Relaxed surfaces of Pt2ZnCd (P4/mmm)

Miller indices refer to the conventional cell with roughly a = 2.9 Å, c = 7.2 Å. A slab's termination, or an adsorbate's site, needn't be the most stable one. Unless it was free, the lattice is the bulk crystal's, which may come from another functional.

A (102) slab (4 Cd, 8 Pt and 4 Zn atoms), relaxed in RPBE:
16
Lattice="2.9761 0 0 0 9.5133 0 0 0 21.5802" pbc="T T F"
Cd 1.488 3.875 7.094
Pt 0 1.316 7.332
Zn 1.488 8.593 7.256
Pt 0 6.381 7.529
Pt 0 8.934 9.526
Cd 1.488 1.992 9.644
Pt 0 4.459 9.725
Zn 1.488 6.716 9.678
Cd 1.488 0.073 11.936
Zn 1.488 4.862 11.903
Pt 0 7.119 11.855
Pt 0 2.644 12.054
Pt 0 5.197 14.051
Pt 0 0.748 14.248
Zn 1.488 2.985 14.324
Cd 1.488 7.703 14.486

A (102) slab with H added as an adsorbate (8 Cd, 1 H, 16 Pt and 8 Zn atoms), relaxed in RPBE with the first 16 atoms held:
33
Lattice="5.9523 0 0 0 9.5133 0 0 0 21.5802" pbc="T T F"
Cd 1.488 3.875 5.844
Cd 4.464 3.875 5.844
Zn 1.488 8.593 6.006
Zn 4.464 8.593 6.006
Pt 0 1.316 6.082
Pt 2.976 1.316 6.082
Pt 0 6.381 6.279
Pt 2.976 6.381 6.279
Pt 0 8.934 8.276
Pt 2.976 8.934 8.276
Cd 1.488 1.992 8.394
Cd 4.464 1.992 8.394
Zn 1.488 6.716 8.428
Zn 4.464 6.716 8.428
Pt 0 4.459 8.475
Pt 2.976 4.459 8.475
Zn 1.488 4.847 10.647
Zn 4.464 4.854 10.64
Pt 0.004 7.117 10.607
Pt 2.972 7.117 10.607
Cd 1.488 0.079 10.717
Cd 4.464 0.059 10.7
Pt 2.978 2.622 10.814
Pt 5.95 2.622 10.814
Pt 2.986 5.129 12.793
Pt 5.942 5.129 12.794
Pt 3.021 0.687 13.098
Pt 5.907 0.687 13.099
Zn 1.488 2.947 13.065
Zn 4.464 2.951 13.103
Cd 1.488 7.541 13.197
Cd 4.464 7.622 13.269
H 1.488 0.437 13.954

A (102) slab with H added as an adsorbate (8 Cd, 1 H, 16 Pt and 8 Zn atoms), relaxed in RPBE with the first 16 atoms held:
33
Lattice="5.9523 0 0 0 9.5133 0 0 0 21.5802" pbc="T T F"
Cd 1.488 3.875 5.844
Cd 4.464 3.875 5.844
Zn 1.488 8.593 6.006
Zn 4.464 8.593 6.006
Pt 0 1.316 6.082
Pt 2.976 1.316 6.082
Pt 0 6.381 6.279
Pt 2.976 6.381 6.279
Pt 0 8.934 8.276
Pt 2.976 8.934 8.276
Cd 1.488 1.992 8.394
Cd 4.464 1.992 8.394
Zn 1.488 6.716 8.428
Zn 4.464 6.716 8.428
Pt 0 4.459 8.475
Pt 2.976 4.459 8.475
Zn 1.48 4.83 10.649
Zn 4.473 4.83 10.649
Pt 0 7.099 10.61
Pt 2.976 7.105 10.602
Cd 1.486 0.06 10.693
Cd 4.466 0.06 10.693
Pt 0 2.572 10.83
Pt 2.976 2.625 10.825
Pt 2.976 5.145 12.794
Pt 0 5.152 12.799
Pt 2.976 0.726 13.014
Pt 0 0.699 13.097
Zn 1.48 2.945 13.105
Zn 4.473 2.945 13.105
Cd 1.502 7.637 13.2
Cd 4.451 7.637 13.2
H 0 0.114 14.58

A (102) slab with S added as an adsorbate (8 Cd, 16 Pt, 1 S and 8 Zn atoms), relaxed in RPBE with the first 16 atoms held:
33
Lattice="5.9523 0 0 0 9.5133 0 0 0 21.5802" pbc="T T F"
Cd 1.488 3.875 5.844
Cd 4.464 3.875 5.844
Zn 1.488 8.593 6.006
Zn 4.464 8.593 6.006
Pt 0 1.316 6.082
Pt 2.976 1.316 6.082
Pt 0 6.381 6.279
Pt 2.976 6.381 6.279
Pt 0 8.934 8.276
Pt 2.976 8.934 8.276
Cd 1.488 1.992 8.394
Cd 4.464 1.992 8.394
Zn 1.488 6.716 8.428
Zn 4.464 6.716 8.428
Pt 0 4.459 8.475
Pt 2.976 4.459 8.475
Zn 1.488 4.825 10.632
Zn 4.464 4.854 10.594
Pt 0.017 7.127 10.615
Pt 2.959 7.127 10.615
Cd 4.464 0.07 10.716
Cd 1.488 0.069 10.776
Pt 3.001 2.597 10.823
Pt 5.927 2.597 10.823
Pt 3.016 5.103 12.75
Pt 5.912 5.103 12.75
Pt 3.003 0.799 13.146
Pt 5.925 0.799 13.146
Zn 1.488 3.015 13.063
Cd 4.464 7.618 13.127
Zn 4.464 2.98 13.161
Cd 1.488 7.288 13.431
S 1.488 9.481 14.733

A (102) slab with S added as an adsorbate (8 Cd, 16 Pt, 1 S and 8 Zn atoms), relaxed in RPBE with the first 16 atoms held:
33
Lattice="5.9523 0 0 0 9.5133 0 0 0 21.5802" pbc="T T F"
Cd 1.488 3.875 5.844
Cd 4.464 3.875 5.844
Zn 1.488 8.593 6.006
Zn 4.464 8.593 6.006
Pt 0 1.316 6.082
Pt 2.976 1.316 6.082
Pt 0 6.381 6.279
Pt 2.976 6.381 6.279
Pt 0 8.934 8.276
Pt 2.976 8.934 8.276
Cd 1.488 1.992 8.394
Cd 4.464 1.992 8.394
Zn 1.488 6.716 8.428
Zn 4.464 6.716 8.428
Pt 0 4.459 8.475
Pt 2.976 4.459 8.475
Cd 4.464 0.052 10.643
Pt 2.993 7.08 10.613
Pt 5.935 7.08 10.613
Cd 1.488 0.048 10.679
Zn 4.464 4.838 10.669
Zn 1.488 4.87 10.703
Pt 0.024 2.652 10.821
Pt 2.952 2.652 10.821
Pt 3.013 5.31 12.905
Pt 5.916 5.31 12.905
Pt 3.039 0.676 12.974
Pt 5.89 0.676 12.974
Zn 4.464 2.966 13.01
Zn 1.488 2.723 13.144
Cd 1.488 7.809 13.228
Cd 4.464 7.745 13.339
S 1.488 4.558 14.558

A (102) slab (8 Cd, 16 Pt and 8 Zn atoms), relaxed in RPBE with the first 16 atoms held:
32
Lattice="5.9523 0 0 0 9.5133 0 0 0 21.5802" pbc="T T F"
Cd 1.488 3.875 5.844
Cd 4.464 3.875 5.844
Zn 1.488 8.593 6.006
Zn 4.464 8.593 6.006
Pt 0 1.316 6.082
Pt 2.976 1.316 6.082
Pt 0 6.381 6.279
Pt 2.976 6.381 6.279
Pt 0 8.934 8.276
Pt 2.976 8.934 8.276
Cd 1.488 1.992 8.394
Cd 4.464 1.992 8.394
Zn 1.488 6.716 8.428
Zn 4.464 6.716 8.428
Pt 0 4.459 8.475
Pt 2.976 4.459 8.475
Pt 0 7.113 10.602
Pt 2.976 7.113 10.602
Cd 1.488 0.066 10.695
Cd 4.464 0.067 10.695
Zn 1.488 4.856 10.652
Zn 4.464 4.856 10.651
Pt 0 2.638 10.806
Pt 2.976 2.638 10.806
Pt 2.977 5.189 12.8
Pt 5.951 5.189 12.8
Pt 0.001 0.74 13.007
Pt 2.975 0.74 13.007
Zn 1.488 2.974 13.083
Zn 4.464 2.972 13.083
Cd 1.488 7.693 13.246
Cd 4.464 7.696 13.244
